Relaxed surfaces of PdSn2 (Fm-3m)

Miller indices refer to the conventional cell with roughly a = 6.5 Å. A slab's termination, or an adsorbate's site, needn't be the most stable one. Unless it was free, the lattice is the bulk crystal's, which may come from another functional.

A (111) slab (3 Pd and 6 Sn atoms), relaxed in RPBE:
9
Lattice="4.6758 0 0 -2.3379 4.0493 0 0 0 23.8244" pbc="T T F"
Sn 2.338 1.35 7.207
Pd 0 0 8.204
Sn 0 2.7 9.013
Sn 0 0 10.978
Pd 0 2.7 11.912
Sn 2.338 1.35 12.846
Sn 0 2.7 14.811
Pd 2.338 1.35 15.621
Sn 0 0 16.617

A (111) slab with C added as an adsorbate (1 C, 9 Pd and 18 Sn atoms), relaxed in RPBE with the first 15 atoms held:
28
Lattice="0 8.0987 0 -7.0137 4.0493 0 0 0 23.8244" pbc="T T F"
Sn -2.338 1.35 5.957
Sn -4.676 5.399 5.957
Sn 0 5.399 5.957
Pd 0 0 6.954
Pd -2.338 4.049 6.954
Pd -4.676 8.099 6.954
Sn -4.676 2.7 7.763
Sn 0 2.7 7.763
Sn -2.338 6.749 7.763
Sn 0 0 9.728
Sn -2.338 4.049 9.728
Sn -4.676 8.099 9.728
Pd -4.676 2.7 10.662
Pd 0 2.7 10.662
Pd -2.338 6.749 10.662
Sn -2.338 1.387 11.587
Sn -4.707 5.369 11.621
Sn -6.983 9.419 11.621
Sn -2.338 6.573 13.599
Sn -6.968 6.739 13.589
Sn -4.722 10.788 13.589
Pd -2.338 1.519 14.335
Pd -4.736 5.345 14.417
Pd -6.953 9.394 14.417
Sn -2.338 4.077 15.477
C -2.338 7.922 15.487
Sn -4.523 7.836 15.845
Sn -0.153 7.836 15.845

A (111) slab with C added as an adsorbate (1 C, 9 Pd and 18 Sn atoms), relaxed in RPBE with the first 15 atoms held:
28
Lattice="0 8.0987 0 -7.0137 4.0493 0 0 0 23.8244" pbc="T T F"
Sn -2.338 1.35 5.957
Sn -4.676 5.399 5.957
Sn 0 5.399 5.957
Pd 0 0 6.954
Pd -2.338 4.049 6.954
Pd -4.676 8.099 6.954
Sn -4.676 2.7 7.763
Sn 0 2.7 7.763
Sn -2.338 6.749 7.763
Sn 0 0 9.728
Sn -2.338 4.049 9.728
Sn -4.676 8.099 9.728
Pd -4.676 2.7 10.662
Pd 0 2.7 10.662
Pd -2.338 6.749 10.662
Sn -4.665 5.369 11.617
Sn 0 5.47 11.593
Sn -2.348 9.418 11.617
Sn 0 2.78 13.466
Sn -2.399 6.567 13.629
Sn -4.615 10.617 13.629
Pd -4.871 5.217 14.409
Pd 0 5.278 14.423
Pd -2.142 9.266 14.409
C 0 0.979 14.717
Sn -2.427 3.972 15.454
Sn -4.587 8.021 15.454
Sn 0 7.485 16.122

A (111) slab with CH3 added as an adsorbate (1 C, 3 H, 9 Pd and 18 Sn atoms), relaxed in RPBE with the first 15 atoms held:
31
Lattice="0 8.0987 0 -7.0137 4.0493 0 0 0 23.8244" pbc="T T F"
Sn -2.338 1.35 5.957
Sn -4.676 5.399 5.957
Sn 0 5.399 5.957
Pd 0 0 6.954
Pd -2.338 4.049 6.954
Pd -4.676 8.099 6.954
Sn -4.676 2.7 7.763
Sn 0 2.7 7.763
Sn -2.338 6.749 7.763
Sn 0 0 9.728
Sn -2.338 4.049 9.728
Sn -4.676 8.099 9.728
Pd -4.676 2.7 10.662
Pd 0 2.7 10.662
Pd -2.338 6.749 10.662
Sn -2.332 1.347 11.605
Sn -4.681 5.396 11.604
Sn 0 5.405 11.604
Sn -4.646 2.682 13.582
Sn -2.365 6.732 13.582
Sn -7.013 6.78 13.582
Pd -2.328 1.344 14.383
Pd -4.682 5.394 14.381
Pd -7.012 9.456 14.381
Sn -7.011 4.048 15.342
Sn -2.337 4.049 15.428
Sn -4.675 8.098 15.428
C -7.001 4.042 17.565
H -0.026 1.029 17.921
H -6.079 3.557 17.907
H -0.863 7.535 17.92

A (111) slab (9 Pd and 18 Sn atoms), relaxed in RPBE with the first 15 atoms held:
27
Lattice="0 8.0987 0 -7.0137 4.0493 0 0 0 23.8244" pbc="T T F"
Sn -2.338 1.35 5.957
Sn -4.676 5.399 5.957
Sn 0 5.399 5.957
Pd 0 0 6.954
Pd -2.338 4.049 6.954
Pd -4.676 8.099 6.954
Sn -4.676 2.7 7.763
Sn 0 2.7 7.763
Sn -2.338 6.749 7.763
Sn 0 0 9.728
Sn -2.338 4.049 9.728
Sn -4.676 8.099 9.728
Pd -4.676 2.7 10.662
Pd 0 2.7 10.662
Pd -2.338 6.749 10.662
Sn -2.332 1.346 11.615
Sn -4.682 5.395 11.615
Sn 0 5.406 11.615
Sn -4.667 2.694 13.577
Sn 0 2.709 13.577
Sn -2.346 6.744 13.577
Pd -2.331 1.346 14.392
Pd -4.682 5.395 14.392
Pd 0.001 5.406 14.392
Sn 0 0 15.395
Sn -2.338 4.049 15.412
Sn -4.675 8.098 15.413
